Relaxed structures from a DFT study of Nb in place of Li at the 180° domain wall on (11-20) in R3c LiNbO3

They can include metastable forms and reference structures, such as a clean host or a free molecule. Learned potentials proposed many of the starting structures, and made any amorphous part.

The defect with the wall at one place (Li43Nb45O132, charge +4), relaxed in r2SCAN+rVV10:
220
Lattice="9.2254 2.9541 0 -9.2254 5.9081 0 4.6119 1.4767 28.1051" pbc="T T T"
O -1.549 2.266 0.299
O -6.161 5.215 0.299
O 3.046 4.91 0.351
O -1.565 7.864 0.353
O 3.139 2.051 0.632
O -1.474 5.008 0.632
Nb 4.099 3.549 1.228
Nb -0.512 6.502 1.229
Nb 1.784 0.584 1.303
Nb -2.823 3.532 1.298
Li 0.165 3.577 1.309
Li 7.061 3.601 1.296
Li -4.446 6.531 1.312
Li 2.446 6.553 1.298
O 5.472 4.986 1.946
O 0.86 7.941 1.948
O 5.43 2.276 2.209
O 0.817 5.23 2.21
O 0.853 1.937 2.261
O -3.759 4.889 2.26
O -1.442 3.419 2.824
O -6.054 6.373 2.823
O 3.174 3.783 2.933
O -1.437 6.738 2.935
O 7.755 3.527 3.172
O 3.141 6.481 3.173
Nb -0.556 2.064 3.812
Li 2.478 2.101 3.8
Nb -5.166 5.017 3.808
Nb 1.765 4.983 3.804
Li 4.761 5 3.795
Li -2.136 5.054 3.795
Nb -2.846 7.935 3.801
Li 0.15 7.953 3.797
O 0.87 3.494 4.498
O -3.743 6.449 4.497
O 0.844 0.777 4.727
O -3.769 3.73 4.723
O 5.48 3.398 4.841
O 0.868 6.351 4.846
O 3.17 4.911 5.411
O -1.445 7.867 5.414
O -1.431 2.295 5.479
O -6.047 5.251 5.477
O 3.152 2.044 5.729
O -1.459 4.996 5.724
Nb -2.871 3.546 6.348
Nb 4.085 3.559 6.3
Nb -0.536 6.516 6.306
Li 2.462 6.541 6.339
Nb 1.74 0.584 6.351
Li 0.132 3.529 6.355
Li 7.072 3.587 6.353
Li -4.477 6.486 6.355
O 5.501 4.974 7.033
O 0.881 7.93 7.045
O 5.465 2.243 7.307
O 0.842 5.193 7.303
O 0.87 1.923 7.399
O -3.747 4.875 7.391
O -1.443 3.416 7.958
O 3.203 3.778 8.041
O -6.057 6.383 7.953
O -1.419 6.707 8.04
O 7.781 3.516 8.286
O 3.155 6.476 8.272
Li 2.471 2.105 8.834
Li -2.18 5.023 8.848
Li 4.792 5.023 8.842
Nb -0.558 2.085 8.901
Nb -5.187 5.046 8.901
Nb 1.8 4.963 8.854
Nb -2.806 7.902 8.866
Li 0.201 7.987 8.901
O 0.896 3.499 9.609
O -3.735 6.445 9.607
O 5.444 6.659 9.847
O 5.508 3.414 9.923
O 10.085 3.721 9.881
O 0.917 6.371 9.954
O 3.203 4.904 10.522
O -1.397 7.838 10.507
O 7.801 5.244 10.611
O 3.163 8.179 10.595
O 3.184 2.053 10.798
O -1.476 4.965 10.777
Nb -0.49 6.421 11.313
Nb 1.887 0.731 11.419
Nb 4.203 3.605 11.354
Li 2.488 6.514 11.444
Nb 6.355 6.474 11.434
Li 0.197 3.52 11.46
Li 7.221 3.525 11.462
Li -4.378 6.46 11.496
O 5.489 4.963 12.199
O 0.87 7.968 12.283
O 5.503 2.238 12.373
O 0.847 5.244 12.434
O 0.882 1.916 12.505
O -3.709 4.87 12.496
O -1.445 3.468 13.057
O 3.16 3.706 13.097
O -6.013 6.357 13.054
O -1.345 6.794 13.12
O 7.868 3.482 13.395
O 3.154 6.459 13.362
Li 2.557 2.022 14.016
Nb 1.963 4.897 13.971
Li -2.142 5.132 13.995
Nb 4.118 7.945 14.043
Nb 0.095 7.952 14.043
Nb 6.265 2.137 14.061
Li 4.863 5.095 14.076
Nb 8.691 5.198 14.061
O 0.84 3.488 14.714
O -3.745 6.498 14.72
O 9.98 3.61 14.912
O 5.324 3.441 14.987
O 0.777 6.438 14.956
O 5.361 6.722 15.019
O -1.389 7.849 15.483
O 3.044 4.87 15.616
O 7.662 5.185 15.644
O 3.061 8.161 15.652
O -1.62 5.092 15.928
O 2.939 2.103 15.951
Li 3.6 6.511 16.639
Nb 6.599 6.595 16.632
Li 1.31 3.526 16.659
Nb 4.255 3.609 16.732
Li 8.221 3.582 16.683
Li -3.436 6.498 16.706
Nb 2.062 9.492 16.719
Nb -0.362 6.482 16.816
O 5.268 5.088 17.265
O 0.675 8.01 17.26
O 9.855 4.79 17.486
O 5.266 7.782 17.546
O 5.244 2.236 17.564
O 0.661 5.144 17.558
O -1.7 6.683 18.142
O 2.926 3.722 18.167
O 7.567 6.322 18.231
O 2.979 9.312 18.291
O 7.541 3.618 18.5
O 2.936 6.58 18.507
Li 3.624 2.119 19.231
Nb 8.965 5.04 19.201
Nb 2.022 5.115 19.248
Li 5.977 5.066 19.185
Li 1.322 7.988 19.229
Nb 6.577 2.201 19.259
Li -1.009 5.004 19.254
Nb 4.362 7.972 19.263
O 0.65 3.601 19.809
O -3.955 6.547 19.832
O 0.603 6.3 20.047
O 5.218 3.368 20.064
O 9.865 3.705 20.144
O 5.259 6.631 20.166
O 7.568 5.188 20.722
O 2.947 8.136 20.731
O 2.962 4.877 20.812
O -1.655 7.818 20.788
O 2.93 2.14 21.063
O -1.688 5.085 21.072
Li 8.294 3.578 21.748
Li 1.34 3.535 21.761
Nb 4.327 3.558 21.833
Li -3.247 6.481 21.768
Nb -0.27 6.509 21.79
Li 3.673 6.532 21.775
Nb 6.684 6.518 21.77
Nb 2.057 9.495 21.76
O 5.274 5.069 22.394
O 0.654 8.027 22.372
O 9.859 4.82 22.632
O 5.246 7.768 22.633
O 5.257 2.202 22.691
O 0.643 5.162 22.689
O 2.942 3.715 23.265
O -1.668 6.674 23.257
O 7.585 6.34 23.39
O 2.965 9.293 23.377
O 7.558 3.619 23.61
O 2.942 6.574 23.614
Li 3.662 2.111 24.321
Li 5.95 5.012 24.326
Nb 8.978 5.049 24.31
Li -0.954 5.077 24.308
Nb 2.032 5.1 24.32
Nb -2.562 8.04 24.307
Li 1.333 7.971 24.31
Nb 4.365 8.006 24.302
O 0.675 3.584 24.939
O -3.941 6.542 24.934
O 5.253 3.328 25.174
O 0.64 6.282 25.171
O 9.869 3.693 25.285
O 5.255 6.651 25.286
O 7.573 5.177 25.847
O 2.961 8.134 25.846
O 3 4.837 25.897
O -1.611 7.79 25.898
O 12.181 5.081 26.164
O 7.569 8.035 26.159
Li 1.37 3.509 26.818
Li 8.26 3.538 26.802
Li -3.252 6.468 26.813
Li 3.649 6.493 26.8
Nb 6.638 6.539 26.813
Nb 2.027 9.49 26.816
Nb 4.329 3.563 26.884
Nb -0.292 6.516 26.897
O 5.29 5.059 27.477
O 0.678 8.011 27.478
O 5.386 2.202 27.758
O 9.979 4.844 27.809
O 0.773 5.155 27.755
O 5.368 7.801 27.81

The defect with the wall at one place (Li43Nb45O132, charge +4), relaxed in r2SCAN+rVV10:
220
Lattice="9.2254 2.9541 0 -9.2254 5.9081 0 4.6119 1.4767 28.1051" pbc="T T T"
O -1.551 2.261 0.299
O 3.052 4.903 0.348
O -6.163 5.212 0.3
O -1.559 7.858 0.35
O 3.145 2.047 0.632
O -1.468 5.004 0.631
Nb 4.098 3.543 1.239
Nb -0.512 6.496 1.24
Nb 1.789 0.579 1.305
Nb -2.819 3.528 1.303
Li 0.171 3.574 1.314
Li 7.065 3.596 1.302
Li -4.441 6.529 1.317
Li 2.449 6.548 1.303
O 5.474 4.981 1.946
O 0.863 7.937 1.948
O 5.439 2.274 2.207
O 0.826 5.227 2.208
O 0.862 1.936 2.261
O -3.751 4.888 2.26
O -1.435 3.41 2.823
O -6.048 6.365 2.822
O 3.18 3.773 2.934
O -1.431 6.728 2.935
O 7.767 3.517 3.172
O 3.152 6.472 3.171
Nb -0.545 2.055 3.814
Li 2.483 2.091 3.804
Nb -5.157 5.009 3.81
Li -2.131 5.045 3.801
Nb 1.769 4.982 3.81
Li 4.769 5 3.801
Nb -2.842 7.935 3.808
Li 0.158 7.953 3.803
O 0.878 3.491 4.498
O -3.735 6.445 4.496
O 0.857 0.772 4.726
O -3.755 3.726 4.722
O 5.488 3.394 4.839
O 0.878 6.347 4.845
O 3.178 4.902 5.41
O -1.436 7.856 5.414
O -1.419 2.283 5.477
O -6.035 5.239 5.475
O 3.166 2.037 5.726
O -1.443 4.988 5.723
Nb 4.091 3.553 6.307
Nb -0.526 6.508 6.313
Li 2.473 6.532 6.349
Nb 1.754 0.578 6.355
Nb -2.857 3.538 6.35
Li 0.144 3.52 6.364
Li 7.086 3.58 6.358
Li -4.47 6.476 6.36
O 5.513 4.964 7.03
O 0.894 7.92 7.043
O 5.477 2.232 7.303
O 0.857 5.189 7.309
O 0.891 1.915 7.395
O -3.728 4.868 7.385
O -6.037 6.367 7.947
O -1.425 3.402 7.952
O 3.216 3.765 8.044
O -1.403 6.694 8.046
O 7.797 3.498 8.283
O 3.174 6.459 8.274
Li 2.489 2.088 8.835
Li 4.817 5.02 8.846
Nb -0.547 2.07 8.908
Nb -5.167 5.03 8.905
Li -2.161 5.002 8.858
Nb 1.813 4.955 8.863
Nb -2.795 7.893 8.861
Li 0.225 7.978 8.902
O 0.912 3.487 9.608
O -3.717 6.437 9.606
O 5.474 6.651 9.841
O 5.528 3.403 9.923
O 10.108 3.704 9.872
O 0.934 6.359 9.969
O 3.22 4.889 10.531
O -1.386 7.826 10.521
O 7.824 5.225 10.601
O 3.185 8.159 10.586
O 3.215 2.038 10.794
O -1.441 4.956 10.785
Nb -0.477 6.425 11.323
Nb 1.908 0.729 11.414
Nb 4.231 3.596 11.358
Li 0.182 3.491 11.458
Li 7.239 3.529 11.47
Li -4.377 6.442 11.5
Li 2.526 6.509 11.455
Nb 6.366 6.482 11.451
O 5.516 4.946 12.2
O 0.9 7.948 12.292
O 5.528 2.219 12.373
O 0.89 5.207 12.437
O 0.923 1.912 12.485
O -3.683 4.869 12.473
O -1.409 3.439 13.038
O -5.979 6.324 13.034
O 3.201 3.662 13.115
O -1.292 6.766 13.154
O 7.914 3.456 13.404
O 3.193 6.424 13.373
Nb 1.969 4.839 13.942
Li 2.546 1.948 14.038
Nb 6.301 2.081 14.046
Li -2.158 5.032 14.057
Li 4.908 5.067 14.117
Nb 8.694 5.162 14.072
Nb 0.16 7.94 14.067
Nb 4.103 7.926 14.072
O 0.876 3.469 14.732
O -3.724 6.47 14.726
O 10.085 3.621 14.864
O 5.506 6.741 14.95
O 5.479 3.416 15.034
O 0.885 6.441 14.962
O -1.321 7.849 15.505
O 3.151 4.889 15.6
O 7.739 5.229 15.652
O 3.137 8.201 15.659
O 3.11 2.037 15.922
O -1.461 5.018 15.919
Li 0.15 3.587 16.612
Li 7.08 3.591 16.581
Li 2.514 6.517 16.577
Li -4.399 6.554 16.6
Nb 4.066 3.527 16.674
Nb 6.376 6.554 16.697
Nb 11.099 3.588 16.795
Nb -0.522 6.41 16.772
O 5.417 5.024 17.233
O 0.829 7.969 17.213
O 9.914 4.887 17.51
O 0.749 5.238 17.521
O 5.322 2.294 17.55
O 5.293 7.862 17.558
O 3.015 3.728 18.231
O 7.665 6.364 18.157
O -1.619 6.664 18.24
O 3.036 9.343 18.228
O 7.541 3.616 18.506
O 2.929 6.583 18.523
Nb 6.554 2.19 19.242
Li 5.898 5.024 19.228
Nb 8.897 5.061 19.225
Li 3.635 2.112 19.264
Li -1.02 5.004 19.284
Nb 1.996 5.113 19.255
Li 1.26 7.965 19.258
Nb 4.313 7.98 19.286
O 0.641 3.616 19.807
O -3.982 6.558 19.838
O 5.218 3.365 20.092
O 9.854 3.717 20.125
O 0.603 6.299 20.075
O 5.248 6.636 20.151
O 7.542 5.213 20.707
O 2.922 8.158 20.718
O 2.948 4.887 20.825
O -1.676 7.819 20.8
O 2.916 2.154 21.069
O -1.704 5.095 21.081
Li 8.249 3.58 21.747
Li 1.319 3.562 21.764
Nb 4.314 3.57 21.84
Nb 11.245 3.62 21.767
Li -3.267 6.51 21.764
Nb -0.295 6.531 21.8
Li 3.632 6.539 21.782
Nb 6.647 6.553 21.791
O 5.261 5.08 22.403
O 0.637 8.043 22.377
O 9.837 4.834 22.624
O 5.224 7.779 22.625
O 5.238 2.213 22.707
O 0.621 5.178 22.703
O 2.923 3.717 23.273
O -1.687 6.675 23.271
O 7.572 6.346 23.387
O 2.951 9.298 23.366
O 7.546 3.623 23.61
O 2.929 6.579 23.615
Li 3.655 2.117 24.317
Nb 6.652 2.138 24.315
Li 5.94 5.015 24.331
Li -0.955 5.083 24.307
Nb 2.021 5.103 24.32
Nb 8.962 5.051 24.324
Li 1.324 7.974 24.311
Nb 4.345 8.011 24.318
O 0.662 3.586 24.942
O -3.954 6.545 24.938
O 5.246 3.333 25.177
O 0.632 6.289 25.176
O 9.866 3.696 25.28
O 5.251 6.657 25.281
O 7.565 5.177 25.842
O 2.954 8.134 25.841
O 2.99 4.837 25.899
O -1.62 7.792 25.903
O 12.18 5.08 26.163
O 7.568 8.035 26.159
Li 1.37 3.514 26.818
Li 8.249 3.536 26.804
Li -3.251 6.472 26.816
Li 3.638 6.491 26.8
Nb 6.632 6.548 26.822
Nb 2.02 9.499 26.826
Nb 4.325 3.564 26.888
Nb -0.292 6.516 26.9
O 5.287 5.061 27.475
O 0.677 8.012 27.478
O 5.386 2.205 27.761
O 9.983 4.841 27.806
O 0.774 5.157 27.759
O 5.373 7.798 27.808
